Relaxed structures from a DFT study of interstitial H near the interface of SiO2 on the polar faces of 4H-SiC

They can include metastable forms and reference structures, such as a clean host or a free molecule. Learned potentials proposed many of the starting structures, and made any amorphous part.

A periodic cell (C91H9O63Si120, charge +1), relaxed in HSE06:
283
Lattice="11.0972 0 0 -0.4268 11.089 0 -0.8096 0.6209 25.9901" pbc="T T T"
C 4.057 4.634 0.515
C 3.166 7.624 0.639
C 7.962 1.047 0.746
C 4.933 1.634 0.662
C 0.968 5.3 0.736
C 6.153 6.863 0.715
C 8.271 9.031 0.716
C 10.848 0.114 0.782
C 1.885 2.382 0.776
C 10.012 3.052 0.807
C 7.031 3.891 0.793
C 9.183 6.068 0.818
C 0.18 8.29 0.819
C 5.304 9.817 0.796
C 2.316 10.561 0.774
Si 3.626 2.899 1.243
Si 2.75 5.852 1.179
Si 5.734 5.13 1.302
Si 4.874 8.086 1.341
Si 7.033 10.327 1.282
Si 1.457 0.662 1.392
Si 6.595 2.176 1.362
Si 0.605 3.579 1.398
Si 8.736 4.32 1.403
Si -0.228 6.584 1.447
Si 7.852 7.321 1.358
Si 1.893 8.819 1.352
Si 9.979 9.5 1.388
Si 4.032 11.044 1.371
Si 9.631 1.366 1.512
C 2.749 5.842 3.136
C 6.594 2.152 3.249
C 3.619 2.899 3.173
C 5.726 5.112 3.205
C 7.875 7.319 3.243
C 4.876 8.072 3.227
C 1.904 8.805 3.241
C 7.033 10.314 3.204
C 1.467 0.669 3.272
C 9.601 1.389 3.347
C 0.617 3.609 3.277
C 8.734 4.357 3.277
C -0.223 6.571 3.301
C 9.997 9.522 3.271
C 4.034 11.037 3.251
Si 5.308 3.388 3.846
Si 2.339 4.125 3.827
Si 4.447 6.34 3.826
Si 6.591 8.572 3.838
Si 6.17 0.431 3.865
Si 3.184 1.179 3.858
Si 0.209 1.896 3.928
Si 8.297 2.634 3.898
Si 10.444 4.844 3.9
Si 7.436 5.595 3.859
Si 1.495 7.072 3.854
Si 9.58 7.804 3.891
Si 3.605 9.308 3.866
Si 0.618 10.026 3.881
Si 8.725 10.753 3.906
C 5.312 3.381 5.75
C 2.339 4.124 5.743
C 4.453 6.342 5.734
C 6.591 8.566 5.742
C 6.17 0.421 5.76
C 3.184 1.173 5.761
C 0.2 1.898 5.805
C 8.296 2.634 5.783
C 10.441 4.849 5.782
C 7.441 5.596 5.756
C 1.49 7.073 5.753
C 9.584 7.808 5.776
C 3.606 9.306 5.762
C 0.622 10.03 5.776
C 8.725 10.759 5.79
Si 1.483 0.667 6.397
Si 9.58 1.401 6.394
Si 6.585 2.142 6.38
Si 3.612 2.89 6.38
Si 0.635 3.627 6.389
Si 8.727 4.362 6.378
Si 5.729 5.109 6.36
Si 2.759 5.844 6.376
Si -0.219 6.578 6.373
Si 7.867 7.327 6.362
Si 4.883 8.069 6.361
Si 1.906 8.798 6.384
Si 10.013 9.533 6.393
Si 7.014 10.281 6.389
Si 4.037 11.028 6.385
C 7.868 7.333 8.248
C 1.483 0.669 8.288
C 9.581 1.403 8.277
C 6.584 2.135 8.272
C 3.614 2.882 8.281
C 0.635 3.626 8.279
C 8.729 4.361 8.264
C 5.728 5.108 8.255
C 2.755 5.843 8.275
C -0.218 6.58 8.258
C 4.883 8.069 8.257
C 1.905 8.797 8.278
C 10.017 9.537 8.279
C 7.014 10.286 8.282
C 4.037 11.026 8.286
Si 9.162 6.104 8.841
Si 7.875 0.922 8.912
Si 4.886 1.655 8.938
Si 1.913 2.396 8.915
Si 10.025 3.122 8.881
Si 7.005 3.861 8.851
Si 4.022 4.606 8.894
Si 1.051 5.348 8.908
Si 6.158 6.839 8.863
Si 3.187 7.567 8.903
Si 0.199 8.299 8.898
Si 8.301 9.059 8.879
Si 5.309 9.789 8.909
Si 2.335 10.522 8.906
Si -0.657 11.267 8.898
C 6.997 3.858 10.726
C 9.155 6.11 10.714
C 7.883 0.928 10.821
C 1.916 2.4 10.817
C 10.026 3.12 10.778
C 4.011 4.604 10.8
C 1.049 5.34 10.817
C 6.157 6.842 10.761
C 3.191 7.567 10.809
C 0.194 8.285 10.795
C 8.302 9.073 10.774
C 5.311 9.789 10.815
C 2.336 10.52 10.795
C -0.655 11.272 10.787
C 4.892 1.655 10.877
Si 8.716 4.371 11.226
Si 5.725 5.099 11.306
Si 7.877 7.346 11.306
Si 1.484 0.667 11.395
Si 9.597 1.405 11.443
Si 0.627 3.612 11.444
Si 2.754 5.849 11.44
Si -0.25 6.552 11.412
Si 4.89 8.073 11.444
Si 1.9 8.798 11.41
Si 10.025 9.543 11.383
Si 7.016 10.293 11.425
Si 6.62 2.159 11.466
Si 3.604 2.895 11.495
Si 4.026 10.999 11.475
C 8.68 4.399 13.052
C 1.499 0.659 13.249
C 5.733 5.105 13.201
C 7.877 7.348 13.225
C 2.768 5.861 13.346
C -0.281 6.499 13.329
C 1.882 8.79 13.282
C 10.025 9.535 13.254
C 7.02 10.297 13.313
C 9.619 1.408 13.381
C 6.663 2.176 13.413
C 0.608 3.59 13.357
Si 7.443 5.618 13.417
C 4.905 8.07 13.383
C 4.029 10.981 13.397
C 3.609 2.922 13.467
Si 9.605 7.8 13.836
Si 10.304 4.725 13.914
Si 4.505 6.332 13.904
Si 1.423 7.077 13.901
Si 6.627 8.575 13.941
Si 0.63 10.034 13.874
Si 8.741 10.751 13.911
Si 6.171 0.431 13.973
Si 3.175 1.141 13.959
Si 0.254 1.841 13.97
Si 8.444 2.776 13.956
Si 5.378 3.413 13.954
Si 2.26 4.189 14.029
Si 3.548 9.224 14.032
H 1.274 7.159 15.348
C 9.375 3.816 15.36
O 4.8 6.174 15.514
O 9.489 7.902 15.457
O 0.684 10.191 15.515
O 8.74 10.491 15.54
O 6.067 0.427 15.584
O 2.962 1.015 15.584
O 0.436 1.619 15.628
O 5.629 3.698 15.556
O 1.955 4.491 15.632
O 6.972 8.562 15.559
O 3.332 8.93 15.643
H 8.64 4.498 15.806
Si 8.465 8.989 16.117
Si 1.542 0.52 16.212
H 9.937 3.367 16.171
Si 5.194 4.942 16.503
H 10.35 1.603 17.111
Si 2.394 5.124 17.074
O 2.46 6.737 17.068
Si 3.079 8.24 17.112
Si 6.219 0.732 17.153
O 7.454 1.754 17.322
O 3.875 4.534 17.325
O 6.255 5.319 17.647
O 4.884 1.452 17.73
O 8.733 8.921 17.676
O 4.534 8.182 17.792
O 1.224 11.476 17.808
O 6.068 10.388 17.86
O 9.999 1.491 17.999
O 2.076 9.085 18.055
O 1.517 4.584 18.312
Si 8.591 2.135 18.408
O 8.705 3.757 18.514
Si 5.573 9.06 18.65
O 8.938 6.461 18.696
Si 8.384 7.968 18.934
Si 1.477 10.308 18.938
O 6.774 8.058 19.047
Si 4.549 2.213 19.128
Si 5.872 5.041 19.245
O 2.992 2.609 19.26
O 5.482 3.485 19.366
Si 8.691 5.057 19.484
Si 1.886 3.711 19.646
H 4.809 5.923 19.718
O 0.069 10.011 19.652
O 8.136 1.458 19.8
O 4.859 9.555 19.991
O 7.213 5.223 20.125
O 2.514 10.657 20.149
O 0.53 3.009 20.174
O 9.055 8.58 20.248
O 4.96 1.164 20.272
O 9.781 4.84 20.644
Si 4.059 10.769 20.67
Si 10.09 9.679 20.813
O 2.437 4.659 20.865
Si 8.668 1.155 21.29
Si -0.509 3.589 21.288
O 9.236 10.963 21.298
O 9.553 2.445 21.728
O 1.055 6.692 21.762
O -0.241 9.006 22.068
O 7.353 0.933 22.226
Si 1.659 5.242 22.172
O 4.519 10.69 22.219
O 0.422 4.208 22.479
Si 0.198 7.629 22.766
Si 5.623 11.528 23.076
O 9.977 6.786 23.225
O 2.538 5.492 23.506
O 5.222 1.568 23.85
O 1.15 7.918 24.048
O 8.832 4.462 24.131
O 4.121 3.7 24.246
O 9.755 2.034 24.341
O 5.075 5.996 24.329
O 3.935 8.188 24.289
O 6.677 8.246 24.307
O 6.158 10.648 24.307
O 2.625 1.585 24.388
O 2.379 10.119 24.353
O 8.707 10.381 24.361
O -0.003 11.25 24.356
Si 9.592 5.876 24.495
Si 3.68 5.175 24.615
Si 4.079 2.204 24.766
Si 5.316 7.517 24.837
Si 2.439 8.565 24.777
Si 7.312 9.675 24.851
Si 1.497 11.325 24.921
Si 9.629 11.631 24.909
Si 8.795 3.122 25.072
O -0.098 5.666 25.316
O 7.446 2.143 25.362
O 8.556 6.763 25.378
H 0.993 3.012 25.672
H 6.253 4.499 25.689
H -0.65 8.865 25.715
H 4.465 10.449 25.694

A periodic cell (C91H9O63Si120, net moment 1 μB), relaxed in HSE06:
283
Lattice="11.0972 0 0 -0.4268 11.089 0 -0.8096 0.6209 25.9901" pbc="T T T"
C 4.056 4.635 0.513
C 3.164 7.625 0.637
C 7.961 1.048 0.745
C 4.932 1.635 0.66
C 0.966 5.301 0.735
C 6.152 6.864 0.714
C 8.27 9.032 0.714
C 10.847 0.115 0.781
C 1.884 2.383 0.774
C 10.011 3.053 0.805
C 7.03 3.891 0.791
C 9.181 6.068 0.816
C 0.179 8.291 0.817
C 5.303 9.818 0.794
C 2.315 10.562 0.773
Si 3.625 2.899 1.244
Si 2.748 5.852 1.182
Si 5.733 5.13 1.303
Si 4.872 8.087 1.342
Si 7.031 10.328 1.284
Si 1.456 0.663 1.393
Si 6.595 2.177 1.363
Si 0.604 3.58 1.399
Si 8.734 4.321 1.403
Si -0.229 6.585 1.448
Si 7.85 7.322 1.359
Si 1.892 8.819 1.354
Si 9.977 9.501 1.389
Si 4.032 11.044 1.372
Si 9.63 1.367 1.512
C 2.748 5.843 3.134
C 6.593 2.153 3.247
C 3.618 2.9 3.17
C 5.725 5.112 3.203
C 7.873 7.319 3.24
C 4.875 8.073 3.225
C 1.903 8.805 3.239
C 7.032 10.315 3.202
C 4.033 11.037 3.249
C 1.466 0.67 3.27
C 9.599 1.39 3.345
C 0.616 3.61 3.275
C 8.733 4.358 3.274
C -0.225 6.572 3.299
C 9.996 9.522 3.268
Si 5.308 3.388 3.849
Si 2.338 4.126 3.83
Si 4.446 6.341 3.829
Si 6.59 8.572 3.841
Si 6.169 0.432 3.868
Si 3.183 1.18 3.86
Si 0.208 1.897 3.93
Si 8.296 2.635 3.901
Si 10.442 4.844 3.902
Si 7.435 5.595 3.862
Si 1.494 7.072 3.857
Si 9.579 7.804 3.894
Si 3.604 9.308 3.869
Si 0.616 10.027 3.884
Si 8.724 10.753 3.909
C 5.311 3.382 5.747
C 2.338 4.124 5.741
C 4.452 6.342 5.732
C 6.59 8.566 5.739
C 6.169 0.422 5.758
C 3.183 1.173 5.758
C 0.199 1.898 5.803
C 8.295 2.635 5.78
C 10.439 4.849 5.78
C 7.44 5.596 5.752
C 1.489 7.073 5.75
C 9.583 7.808 5.774
C 3.605 9.306 5.76
C 0.621 10.03 5.773
C 8.724 10.76 5.788
Si 1.482 0.668 6.401
Si 9.579 1.402 6.398
Si 6.584 2.143 6.386
Si 3.611 2.891 6.385
Si 0.633 3.628 6.394
Si 8.725 4.363 6.384
Si 5.729 5.109 6.366
Si 2.759 5.845 6.381
Si -0.222 6.579 6.378
Si 7.865 7.327 6.368
Si 4.883 8.069 6.367
Si 1.905 8.799 6.388
Si 10.012 9.533 6.397
Si 7.013 10.281 6.394
Si 4.036 11.029 6.389
C 7.866 7.333 8.245
C 1.482 0.669 8.285
C 9.579 1.404 8.274
C 6.583 2.137 8.27
C 3.613 2.883 8.278
C 0.634 3.627 8.276
C 8.728 4.362 8.261
C 5.728 5.109 8.251
C 2.754 5.844 8.271
C -0.221 6.58 8.256
C 4.883 8.069 8.255
C 1.904 8.797 8.276
C 10.015 9.537 8.276
C 7.013 10.287 8.279
C 4.036 11.026 8.284
Si 7.874 0.923 8.917
Si 4.887 1.656 8.942
Si 1.912 2.398 8.917
Si 10.022 3.125 8.889
Si 7.004 3.865 8.864
Si 4.024 4.607 8.902
Si 1.049 5.348 8.912
Si 9.158 6.104 8.852
Si 6.159 6.838 8.877
Si 3.187 7.567 8.906
Si 0.196 8.298 8.902
Si 8.299 9.057 8.887
Si 5.309 9.788 8.913
Si 2.334 10.522 8.909
Si -0.659 11.268 8.901
C 6.995 3.86 10.727
C 9.152 6.111 10.714
C 7.882 0.929 10.819
C 1.915 2.399 10.813
C 10.022 3.124 10.773
C 4.017 4.606 10.793
C 1.047 5.341 10.814
C 6.156 6.842 10.761
C 3.19 7.567 10.807
C 0.193 8.285 10.793
C 8.3 9.068 10.767
C 5.311 9.789 10.813
C 2.335 10.519 10.793
C -0.656 11.271 10.783
C 4.892 1.655 10.874
Si 8.707 4.381 11.261
Si 5.737 5.104 11.348
Si 7.871 7.334 11.347
Si 1.483 0.667 11.393
Si 9.597 1.411 11.443
Si 0.621 3.612 11.444
Si 2.756 5.844 11.437
Si -0.259 6.549 11.417
Si 4.895 8.068 11.447
Si 1.899 8.795 11.409
Si 10.017 9.541 11.382
Si 7.021 10.29 11.424
Si 6.622 2.167 11.471
Si 3.605 2.901 11.49
Si 4.028 10.999 11.474
C 8.678 4.402 13.049
C 1.5 0.657 13.247
C 5.731 5.104 13.195
C 7.876 7.354 13.208
C 10.026 9.537 13.25
C 2.763 5.86 13.338
C -0.285 6.5 13.329
C 1.883 8.788 13.28
C 7.02 10.301 13.309
C 9.621 1.408 13.374
C 6.662 2.18 13.414
C 0.611 3.589 13.355
C 4.907 8.066 13.383
C 4.03 10.979 13.393
C 3.605 2.918 13.454
Si 7.451 5.612 13.739
Si 9.583 7.797 13.828
Si 3.177 1.142 13.948
Si 5.373 3.429 13.941
Si 10.287 4.714 13.911
Si 4.512 6.314 13.892
Si 1.417 7.071 13.893
Si 6.644 8.565 13.93
Si 0.627 10.03 13.867
Si 8.742 10.754 13.903
Si 6.175 0.437 13.964
Si 0.253 1.843 13.963
Si 8.456 2.796 13.953
Si 2.264 4.186 14.018
Si 3.554 9.218 14.024
H 1.28 7.155 15.341
C 9.411 3.784 15.378
O 4.761 6.174 15.517
O 9.501 7.917 15.455
O 0.69 10.186 15.512
O 8.743 10.5 15.536
O 6.064 0.423 15.58
O 2.968 1.014 15.577
O 0.44 1.611 15.624
O 5.572 3.667 15.562
O 1.986 4.481 15.631
O 6.969 8.577 15.56
O 3.333 8.936 15.642
H 8.695 4.455 15.859
Si 8.467 8.993 16.103
Si 1.548 0.517 16.198
H 10.005 3.313 16.152
Si 5.202 4.944 16.485
Si 6.213 0.733 17.142
H 10.34 1.571 17.101
Si 2.411 5.127 17.067
O 2.448 6.742 17.075
Si 3.079 8.238 17.101
O 7.443 1.758 17.326
O 3.893 4.561 17.356
O 6.269 5.31 17.635
O 4.878 1.448 17.729
O 8.732 8.93 17.669
O 4.532 8.18 17.792
O 1.228 11.477 17.8
O 6.062 10.395 17.864
O 9.994 1.477 17.994
O 2.082 9.085 18.055
O 1.524 4.583 18.305
Si 8.59 2.134 18.398
O 8.715 3.753 18.519
Si 5.573 9.06 18.642
O 8.943 6.465 18.696
Si 8.385 7.972 18.919
Si 1.482 10.311 18.926
O 6.776 8.062 19.044
Si 4.552 2.215 19.123
Si 5.872 5.04 19.224
O 2.994 2.607 19.268
O 5.486 3.483 19.372
Si 8.688 5.059 19.476
Si 1.889 3.714 19.636
H 4.815 5.925 19.705
O 0.075 10.016 19.651
O 8.139 1.459 19.797
O 4.862 9.551 19.991
O 7.211 5.223 20.115
O 2.517 10.66 20.143
O 0.53 3.016 20.169
O 9.057 8.583 20.238
O 4.965 1.165 20.27
O 9.775 4.845 20.644
Si 4.063 10.769 20.661
Si 10.091 9.681 20.802
O 2.436 4.661 20.862
Si 8.671 1.156 21.284
Si -0.511 3.594 21.279
O 9.239 10.964 21.297
O 9.556 2.446 21.726
O 1.055 6.694 21.761
O -0.244 9.006 22.063
O 7.357 0.936 22.224
Si 1.658 5.242 22.167
O 4.52 10.691 22.214
O 0.419 4.21 22.475
Si 0.196 7.631 22.761
Si 5.623 11.53 23.07
O 9.976 6.787 23.224
O 2.536 5.491 23.504
O 5.222 1.569 23.846
O 1.148 7.921 24.044
O 8.833 4.462 24.13
O 4.12 3.701 24.245
O 9.755 2.034 24.34
O 5.071 5.997 24.326
O 3.932 8.189 24.287
O 6.674 8.248 24.306
O 6.158 10.649 24.302
O 2.626 1.585 24.386
O 2.376 10.119 24.352
O 8.706 10.382 24.36
O -0.004 11.252 24.355
Si 9.592 5.877 24.494
Si 3.677 5.175 24.615
Si 4.079 2.204 24.765
Si 5.314 7.518 24.838
Si 2.436 8.565 24.778
Si 7.31 9.677 24.851
Si 1.496 11.326 24.922
Si 9.628 11.632 24.909
Si 8.795 3.123 25.072
O -0.098 5.669 25.314
O 7.446 2.144 25.36
O 8.554 6.763 25.375
H 0.991 3.013 25.67
H 6.251 4.5 25.687
H -0.652 8.866 25.713
H 4.465 10.45 25.692

A periodic cell (C91H9O63Si120, charge -1), relaxed in HSE06:
283
Lattice="11.0972 0 0 -0.4268 11.089 0 -0.8096 0.6209 25.9901" pbc="T T T"
C 4.04 4.644 0.512
C 3.148 7.634 0.639
C 7.946 1.058 0.748
C 4.919 1.643 0.66
C 0.95 5.31 0.737
C 6.136 6.873 0.715
C 8.255 9.041 0.718
C 10.832 0.124 0.783
C 1.868 2.392 0.774
C 9.996 3.062 0.806
C 7.014 3.901 0.792
C 9.166 6.078 0.817
C 0.163 8.3 0.818
C 5.287 9.827 0.794
C 2.3 10.572 0.774
Si 3.61 2.908 1.246
Si 2.732 5.861 1.186
Si 5.717 5.139 1.306
Si 4.856 8.096 1.346
Si 7.015 10.337 1.289
Si 1.441 0.673 1.397
Si 6.579 2.187 1.369
Si 0.588 3.589 1.404
Si 8.719 4.33 1.407
Si 7.835 7.331 1.363
Si 1.876 8.829 1.358
Si 9.963 9.51 1.394
Si 4.017 11.054 1.376
Si 9.614 1.376 1.516
Si -0.245 6.594 1.451
C 2.732 5.853 3.134
C 6.576 2.163 3.248
C 3.602 2.91 3.17
C 5.709 5.123 3.203
C 7.857 7.329 3.241
C 4.859 8.083 3.226
C 1.887 8.816 3.24
C 7.016 10.325 3.203
C 4.017 11.047 3.249
C 1.45 0.68 3.27
C 9.583 1.4 3.345
C 0.6 3.62 3.275
C 8.717 4.368 3.275
C -0.241 6.582 3.3
C 9.98 9.533 3.27
Si 2.321 4.136 3.835
Si 4.43 6.351 3.834
Si 6.574 8.582 3.846
Si 6.152 0.442 3.875
Si 3.167 1.19 3.865
Si 0.192 1.907 3.935
Si 8.28 2.645 3.906
Si 5.291 3.399 3.854
Si 10.426 4.854 3.908
Si 7.418 5.605 3.867
Si 1.477 7.083 3.863
Si 9.562 7.814 3.9
Si 3.588 9.319 3.875
Si 0.6 10.037 3.889
Si 8.708 10.764 3.914
C 5.294 3.393 5.747
C 2.322 4.136 5.74
C 4.436 6.353 5.732
C 6.573 8.576 5.74
C 6.151 0.432 5.761
C 3.166 1.185 5.758
C 0.182 1.909 5.802
C 8.279 2.645 5.781
C 10.423 4.86 5.78
C 7.424 5.607 5.753
C 1.472 7.085 5.752
C 9.565 7.819 5.774
C 3.588 9.317 5.762
C 0.604 10.04 5.774
C 8.707 10.77 5.788
Si 1.465 0.679 6.407
Si 9.562 1.412 6.406
Si 6.567 2.155 6.393
Si 3.595 2.903 6.392
Si 0.617 3.638 6.401
Si 8.709 4.374 6.391
Si 5.713 5.12 6.374
Si 2.743 5.856 6.388
Si -0.239 6.59 6.385
Si 7.849 7.337 6.376
Si 4.865 8.079 6.374
Si 1.888 8.811 6.398
Si 9.994 9.544 6.405
Si 6.996 10.291 6.401
Si 4.017 11.04 6.399
C 7.848 7.343 8.247
C 1.464 0.681 8.28
C 9.562 1.414 8.274
C 6.565 2.149 8.269
C 3.596 2.896 8.278
C 0.618 3.638 8.275
C 8.711 4.373 8.261
C 5.711 5.121 8.253
C 2.739 5.857 8.271
C -0.239 6.593 8.254
C 4.866 8.08 8.257
C 1.886 8.812 8.28
C 9.997 9.549 8.276
C 6.994 10.296 8.279
C 4.014 11.037 8.288
Si 7.855 0.934 8.921
Si 1.895 2.404 8.925
Si 10.006 3.135 8.898
Si 6.989 3.875 8.873
Si 4.008 4.619 8.912
Si 1.033 5.363 8.915
Si 9.141 6.114 8.861
Si 6.142 6.849 8.886
Si 3.168 7.581 8.915
Si 0.178 8.31 8.911
Si 8.281 9.068 8.896
Si 5.288 9.8 8.921
Si 2.309 10.541 8.93
Si -0.673 11.279 8.91
Si 4.868 1.668 8.95
C 6.98 3.871 10.731
C 9.136 6.121 10.716
C 7.859 0.938 10.809
C 1.902 2.406 10.806
C 10.009 3.132 10.772
C 4.004 4.62 10.8
C 1.033 5.359 10.802
C 6.139 6.853 10.766
C 3.171 7.585 10.809
C 0.174 8.299 10.793
C 8.28 9.076 10.772
C 5.287 9.801 10.814
C 2.302 10.545 10.812
C -0.671 11.28 10.779
C 4.872 1.666 10.87
Si 8.697 4.385 11.277
Si 9.582 1.41 11.446
Si 0.619 3.623 11.439
Si 5.725 5.114 11.365
Si 2.738 5.861 11.442
Si -0.272 6.562 11.422
Si 7.856 7.343 11.36
Si 1.877 8.818 11.423
Si 10.002 9.557 11.391
Si 6.998 10.302 11.426
Si 1.441 0.701 11.466
Si 6.602 2.173 11.475
Si 3.583 2.909 11.497
Si 4.875 8.08 11.455
Si 3.999 11.013 11.484
C 8.667 4.407 13.062
C 5.736 5.116 13.212
C 7.859 7.35 13.216
C 1.414 0.731 13.316
C 9.562 1.383 13.322
C 0.638 3.646 13.295
C 2.756 5.887 13.338
C -0.301 6.524 13.323
C 1.856 8.815 13.287
C 10.006 9.548 13.253
C 6.989 10.303 13.305
C 6.626 2.185 13.403
C 3.588 2.931 13.45
C 4.888 8.078 13.389
C 3.996 10.995 13.396
Si 7.461 5.607 13.779
Si 9.571 7.812 13.823
Si 8.442 2.773 13.946
Si 5.351 3.431 13.935
Si 10.303 4.709 13.903
Si 4.502 6.324 13.895
Si 1.397 7.094 13.891
Si 6.628 8.572 13.927
Si 0.601 10.088 13.881
Si 8.718 10.767 13.882
Si 6.144 0.447 13.955
Si 3.111 1.159 13.953
Si 2.251 4.202 13.988
Si 3.528 9.235 14.025
Si 0.01 2.078 14.207
C 9.752 3.413 15.169
H 7.541 5.563 15.261
H 1.263 7.163 15.341
O 4.748 6.171 15.524
O 9.488 7.93 15.453
O 0.701 10.159 15.536
O 8.72 10.516 15.522
O 6.054 0.425 15.576
O 2.994 0.996 15.592
O 5.545 3.656 15.561
O 1.988 4.472 15.616
O 6.955 8.588 15.56
O 3.324 8.933 15.651
O 0.465 1.581 15.776
Si 8.455 9.012 16.089
Si 1.583 0.483 16.223
H 9.828 3.435 16.245
Si 5.188 4.933 16.482
Si 2.403 5.108 17.05
Si 6.211 0.732 17.133
O 2.445 6.722 17.071
Si 3.074 8.218 17.097
H 10.445 1.626 17.166
O 7.445 1.748 17.326
O 3.884 4.549 17.365
O 6.25 5.296 17.64
O 4.884 1.449 17.741
O 8.723 8.946 17.661
O 4.528 8.168 17.794
O 1.298 11.436 17.831
O 6.052 10.392 17.86
O 10.005 1.472 18.018
O 2.083 9.029 18.093
O 1.515 4.569 18.296
Si 8.6 2.132 18.381
O 8.722 3.755 18.489
Si 5.572 9.052 18.63
O 8.948 6.471 18.683
Si 8.384 7.977 18.9
Si 1.501 10.271 18.947
O 6.776 8.054 19.033
Si 4.551 2.207 19.132
Si 5.867 5.03 19.226
O 2.994 2.603 19.285
O 5.48 3.475 19.401
Si 8.69 5.058 19.446
Si 1.886 3.711 19.628
H 4.819 5.916 19.724
O 0.081 10.003 19.665
O 8.13 1.48 19.794
O 4.882 9.54 19.995
O 7.218 5.216 20.101
O 0.533 3.009 20.174
O 9.049 8.583 20.23
O 2.521 10.609 20.184
O 4.95 1.151 20.282
O 9.775 4.842 20.622
Si 4.071 10.747 20.668
Si 10.079 9.681 20.797
O 2.422 4.671 20.856
Si 8.665 1.165 21.272
Si -0.517 3.595 21.268
O 9.226 10.966 21.288
O 9.555 2.447 21.728
O 1.043 6.704 21.764
O -0.271 9.011 22.074
O 7.355 0.946 22.225
Si 1.645 5.248 22.159
O 4.534 10.675 22.222
O 0.405 4.22 22.469
Si 0.18 7.637 22.762
Si 5.622 11.538 23.069
O 9.961 6.789 23.224
O 2.523 5.493 23.5
O 5.207 1.575 23.836
O 1.132 7.926 24.047
O 8.814 4.47 24.132
O 4.113 3.71 24.248
O 9.736 2.042 24.344
O 5.056 6.009 24.325
O 3.914 8.198 24.29
O 6.655 8.263 24.307
O 6.155 10.672 24.313
O 2.615 1.593 24.387
O 2.357 10.127 24.353
O 8.697 10.386 24.365
O -0.018 11.268 24.356
Si 9.576 5.883 24.496
Si 3.662 5.183 24.614
Si 4.07 2.212 24.765
Si 5.296 7.529 24.841
Si 2.418 8.573 24.781
Si 7.298 9.688 24.857
Si 1.482 11.336 24.924
Si 9.614 11.641 24.913
Si 8.778 3.132 25.076
O -0.114 5.677 25.316
O 7.425 2.158 25.362
O 8.537 6.772 25.374
H 0.975 3.021 25.671
H 6.235 4.508 25.689
H -0.667 8.876 25.714
H 4.449 10.459 25.692
